Relaxed structures: PbTiO3/NaTa0.5Sb0.5O3 on Ba0.5Pb0.5TiO3(001)

Each layer is strained to the substrate's lattice, and an alloy is one ordered cell. In a superlattice, the layers' middles were held while the interfaces relaxed.

A superlattice of the two layers (Na11O72Pb13Sb5Ta6Ti13), relaxed in r2SCAN:
120
Lattice="5.606 0 0 0 5.606 0 -0.0067 0 46.5029" pbc="T T T"
Ti 2.777 2.675 0.07
Ta 5.592 5.524 0.056
O 4.226 1.476 0.158
O 4.182 4.272 0.189
Na 5.578 2.685 1.924
O 2.472 2.833 1.919
Na 2.806 5.46 1.932
O 0.378 0.085 1.951
O 4.081 1.281 3.573
O 4.319 4.09 3.558
Ta 2.8 2.793 3.836
Sb 5.595 5.602 3.859
O 1.283 1.514 4.126
O 1.509 4.314 4.104
Na 2.76 0.071 5.761
O 3.212 2.77 5.769
Na 0.033 2.88 5.765
O 5.186 5.559 5.76
O 1.32 1.477 7.389
O 1.476 4.283 7.391
Ta 5.604 0 7.674
Sb 2.801 2.803 7.674
O 4.125 1.323 7.957
O 4.281 4.129 7.959
O 0.408 0.033 9.598
Na 5.561 2.737 9.593
O 2.389 2.836 9.587
Na 2.842 5.54 9.592
O 4.121 1.326 11.226
O 4.278 4.126 11.228
Sb 5.602 0 11.511
Ta 2.799 2.803 11.511
O 1.321 1.48 11.794
O 1.477 4.28 11.796
Na 2.757 0.066 13.43
O 3.21 2.77 13.435
Na 0.038 2.869 13.429
O 5.191 5.573 13.424
O 1.307 1.488 15.057
O 1.489 4.298 15.075
Ta 5.599 0.002 15.34
Sb 2.802 2.801 15.342
O 4.11 1.308 15.616
O 4.298 4.115 15.626
O 2.416 2.824 17.247
Na 2.824 5.526 17.239
O 0.38 0.063 17.265
Na 5.582 2.732 17.254
O 4.104 1.305 18.946
O 4.298 4.117 18.928
Sb 5.602 0 19.174
Ta 2.802 2.797 19.184
O 1.299 1.512 19.426
O 1.509 4.313 19.365
O 3.069 2.828 21.113
O 5.429 5.564 21.112
Na 5.532 2.816 21.308
Pb 2.7 5.599 21.276
O 1.459 1.418 22.943
O 1.485 4.228 22.966
Ti 2.681 2.795 23.056
Ti 5.457 5.602 23.075
O 4.254 1.402 23.165
O 4.261 4.212 23.185
O 0.186 0.018 25.011
O 2.804 2.809 25.018
Pb 5.351 2.78 24.989
Pb 2.589 5.569 25.042
O 4.277 1.422 26.905
O 4.274 4.199 26.9
Ti 2.667 2.792 26.974
O 1.479 4.227 27.043
Ti 5.465 5.6 26.967
O 1.472 1.394 27.054
O 5.566 0.007 28.92
O 2.971 2.813 28.924
Pb 5.457 2.783 28.918
Pb 2.619 5.585 28.937
O 1.393 1.404 30.771
O 1.397 4.207 30.771
Ti 5.599 0 30.873
Ti 2.796 2.803 30.873
O 4.196 1.399 30.974
O 4.2 4.202 30.974
O 0.13 0 32.826
O 2.659 2.803 32.826
Pb 5.589 2.802 32.826
Pb 2.807 5.605 32.826
O 4.196 1.399 34.679
O 4.2 4.202 34.679
Ti 5.599 0 34.78
Ti 2.796 2.803 34.78
O 1.393 1.404 34.882
O 1.397 4.207 34.882
Pb 2.786 0.001 36.734
O 5.462 0 36.734
Pb 0.004 2.804 36.734
O 2.933 2.803 36.734
O 1.38 1.479 38.589
O 1.406 4.284 38.588
Ti 2.803 2.686 38.689
Ti 5.592 5.493 38.671
O 4.203 1.463 38.769
O 4.195 4.268 38.768
O 0.116 0.108 40.641
Pb 0.007 2.571 40.634
O 2.673 2.916 40.639
Pb 2.782 5.36 40.634
O 4.221 1.485 42.498
O 4.185 4.29 42.491
Ti 2.804 2.661 42.622
Ti 5.586 5.477 42.568
O 1.381 1.484 42.689
O 1.4 4.292 42.688
Pb 5.585 2.611 44.53
O 2.968 2.917 44.539
Pb 2.769 5.366 44.535
O 5.436 0.097 44.552
O 1.403 1.446 46.313
O 1.393 4.24 46.327
